Relaxed surfaces of LaYO3 (Pnma)

Miller indices refer to the conventional cell with roughly a = 6.1 Å, b = 8.6 Å, c = 5.9 Å. A slab's termination, or an adsorbate's site, needn't be the most stable one. Unless it was free, the lattice is the bulk crystal's, which may come from another functional.

A (100) slab (8 La, 24 O and 8 Y atoms), relaxed in r2SCAN:
40
Lattice="5.884 0 0 0 8.5273 0 0 0 27.1342" pbc="T T F"
O 0.826 4.416 8.229
O 0.826 8.375 8.229
O 3.657 6.395 8.636
La 0.126 2.132 8.884
Y 2.84 4.376 9.076
Y 2.84 8.415 9.076
O 2.386 2.132 9.248
La 0.001 6.395 9.156
O 4.668 0.628 10.234
O 4.668 3.636 10.234
O 1.925 4.827 10.941
O 1.925 7.964 10.941
O 5.151 6.395 11.634
La 3.15 2.132 11.708
Y 0.033 4.295 12.014
Y 0.033 8.496 12.014
O 0.788 2.132 12.254
La 2.896 6.395 12.441
O 4.166 0.594 13.268
O 4.166 3.669 13.268
O 1.224 4.858 13.866
O 1.224 7.933 13.866
La 5.838 2.132 14.693
O 3.73 6.395 14.88
Y 2.975 0.032 15.12
Y 2.975 4.232 15.12
La 0.209 6.395 15.426
O 2.209 2.132 15.5
O 4.867 0.564 16.193
O 4.867 3.7 16.193
O 1.726 4.891 16.9
O 1.726 7.899 16.9
O 5.328 6.395 17.886
La 2.943 2.132 17.978
Y 5.782 0.112 18.059
Y 5.782 4.152 18.059
La 3.068 6.395 18.251
O 0.715 2.132 18.498
O 3.768 0.152 18.906
O 3.768 4.112 18.906

A (121) slab (16 La, 48 O and 16 Y atoms), relaxed in r2SCAN with the first 32 atoms held:
80
Lattice="8.4679 0 0 -0.2908 12.014 0 0 0 27.2315" pbc="T T F"
O 6.487 2.994 11.356
La 6.419 0.262 11.919
La 2.055 0.168 12.014
O 6.36 8.32 12.042
Y 0.145 3.072 12.114
Y 4.379 3.072 12.114
Y 0 9.079 12.114
Y 4.234 9.079 12.114
La 6.703 5.976 12.214
O 2.108 9.838 12.186
La 2.34 5.882 12.309
O 2.271 3.15 12.873
O 4.649 5.149 13.047
O 8.202 1.158 13.206
O 0.556 7.175 13.195
O 5.025 10.801 13.405
O 7.822 4.376 13.827
O 4.936 2.005 14.026
O 3.823 8.001 14.036
O 8.198 10.028 14.184
O 2.399 0.013 14.359
La 2.039 9.295 14.922
O 2.271 5.339 15.046
La 6.144 9.201 15.017
Y 0.291 0.091 15.117
Y 4.525 0.091 15.117
Y 0.145 6.098 15.117
Y 4.379 6.098 15.117
La 2.615 2.995 15.218
O 6.487 6.857 15.189
La 6.72 2.901 15.313
O 6.651 0.169 15.876
O 7.584 10.235 8.098
O 4.098 2.17 8.215
O 4.232 8.197 8.288
O 8.242 3.847 8.373
O 2.148 5.635 8.474
La 2.15 3.26 8.934
La 6.196 3.147 9.069
O 2.026 11.366 9.144
Y -0.19 11.944 9.12
Y 4.357 0.23 9.163
Y 0.093 5.903 9.154
Y 4.119 6.217 9.186
La 6.355 8.915 9.255
La 2.335 9.081 9.275
O 6.528 0.819 9.391
O 6.338 6.057 9.615
O 0.291 8.036 10.004
O 3.845 4.251 10.285
O 4.642 10.281 10.251
O 0.986 1.764 10.413
O 3.399 7.382 10.879
O 7.984 11.003 11.044
O 0.451 5.053 11.104
O 4.104 1.032 11.169
O 0.566 2.131 16.062
O 3.929 10.124 16.127
O 4.863 4.174 16.188
O 0.98 7.795 16.352
O 3.684 1.399 16.819
O 0.534 10.926 16.946
O 8.206 4.896 16.981
O 4.089 7.141 17.228
O 6.509 9.12 17.616
O 6.61 2.344 17.84
La 2.045 6.096 17.957
La 6.492 6.261 17.976
Y 0.26 8.96 18.046
Y 0.314 2.933 18.069
Y 4.569 3.233 18.111
O 2.354 3.81 18.087
Y 4.286 9.274 18.077
La 6.942 0.016 18.162
La 2.229 11.917 18.298
O 2.231 9.542 18.757
O 0.148 6.98 18.943
O 4.605 11.33 18.858
O 0.572 0.993 19.017
O 5.264 4.942 19.133

A (001) slab (16 La, 48 O and 16 Y atoms), relaxed in r2SCAN:
80
Lattice="10.4785 0 0 3.4004 9.9114 0 0 0 26.7249" pbc="T T F"
O 9.261 1.657 8.047
O 2.276 4.152 8.047
O 2.063 0.757 8.102
O 5.329 6.702 8.32
O 9.257 9.508 8.321
O 8.285 6.717 8.701
La 6.813 8.779 8.709
La 7.079 1.487 8.834
La 3.146 6.161 8.834
Y 0.052 0.051 8.856
Y 3.383 2.429 8.856
La 10.617 3.452 9.022
Y 6.774 5.199 9.012
Y 10.211 7.654 9.013
O 5.445 3.317 9.085
O 12.422 8.3 9.084
O 8.44 3.787 10.009
O 11.005 5.62 10.009
O 3.935 0.712 10.279
O 4.899 8.882 10.279
O 10.341 1.324 10.632
O 2.239 3.021 10.632
O 7.264 0.903 11.053
O 3.637 5.795 11.051
O 6.589 5.773 11.055
O 9.728 8.015 11.055
La 1.958 0.904 11.728
La 8.876 5.89 11.719
Y 8.764 2.44 11.841
Y 1.697 4.876 11.841
Y 5.2 7.345 11.843
Y 8.692 9.839 11.843
La 5.083 3.914 12.018
La 11.976 8.837 12.018
O 10.249 3.968 12.601
O 6.823 8.764 12.58
O 7.131 3.439 13.037
O 11.761 6.746 13.037
O 4.798 1.718 13.134
O 3.667 8.394 13.133
O 8.987 0.979 13.533
O 3.007 4.19 13.532
O 5.344 5.9 13.634
O 10.013 9.233 13.634
O 8.572 6.315 14.044
O 1.542 1.487 14.109
La 6.88 1.457 14.637
La 3.238 6.339 14.637
Y 3.489 2.392 14.818
Y 6.965 4.886 14.835
Y 10.445 7.372 14.835
Y 3.454 9.85 14.818
La 7.13 8.334 14.934
La 10.653 3.402 14.972
O 5.414 3.319 15.618
O 8.367 3.312 15.615
O 11.48 5.534 15.615
O 12.43 8.331 15.618
O 4.012 0.543 16.035
O 5.033 8.755 16.035
O 6.69 6.395 16.417
O 9.107 8.121 16.417
O 10.198 1.316 16.636
O 2.295 3.155 16.636
O 7.216 0.838 17.592
La 1.905 0.978 17.621
O 3.715 5.821 17.593
Y 8.54 2.722 17.662
Y 11.981 5.179 17.662
La 4.917 3.686 17.838
Y 5.222 7.488 17.811
La 12.245 8.919 17.838
Y 8.55 9.864 17.811
O 10.065 4.224 17.97
La 8.579 6.305 17.986
O 7.1 4.215 18.366
O 11.036 7.026 18.366
O 4.035 1.678 18.611
O 7.228 8.197 18.578
O 3.951 9.102 18.611

A (110) slab (12 La, 36 O and 12 Y atoms), relaxed in r2SCAN:
60
Lattice="5.884 0 0 0 10.4785 0 0 0 30.9941" pbc="T T F"
La 2.892 8.633 8.125
O 3.905 0.197 8.368
O 0.725 8.916 8.443
O 2.154 6.418 8.735
Y 0.162 6.964 9.431
Y 2.974 1.763 9.477
O 4.15 8.188 10.014
La 5.64 10.23 10.233
O 5.129 5.155 10.257
O 2.009 3.38 10.611
O 4.669 1.932 10.695
O 2.104 0.278 10.767
La 2.949 5.559 10.765
O 1.086 7.675 11.22
Y 0.043 3.576 11.63
Y 2.889 8.85 11.892
O 4.703 9.984 12.43
O 3.656 6.907 12.746
La 3.05 1.765 12.826
O 1.051 5.117 13.01
O 4.13 3.834 13.065
O 0.767 2.071 13.279
La 0.033 7.235 13.349
O 1.773 9.376 13.697
Y 0.002 0.132 14.249
Y 2.905 5.358 14.23
O 4.127 1.379 14.889
La 5.767 3.511 15.135
O 5.116 8.694 15.247
O 4.745 5.652 15.489
O 1.803 6.873 15.505
O 2.174 3.832 15.747
La 2.825 9.014 15.859
O 1.185 0.668 16.105
Y 2.944 1.914 16.745
Y 5.847 7.167 16.765
O 4.715 3.15 17.297
La 2.975 5.291 17.645
O 3.709 10.454 17.715
O 1.188 8.691 17.93
O 3.993 7.408 17.984
La 0.108 0.282 18.168
O 0.714 5.619 18.248
O 1.761 2.541 18.564
Y 5.83 3.675 19.102
Y 2.985 8.949 19.364
O 4.028 4.85 19.775
O 5.046 1.769 20.227
La 0.007 6.967 20.229
O 1.727 0.114 20.299
O 4.951 9.145 20.383
O 2.187 7.37 20.737
La 2.698 2.295 20.761
O 1.208 4.338 20.98
Y 0.032 0.284 21.517
Y 3.104 5.561 21.563
O 5.096 6.107 22.259
O 0.963 1.85 22.626
O 3.667 3.609 22.551
La 5.834 3.892 22.869
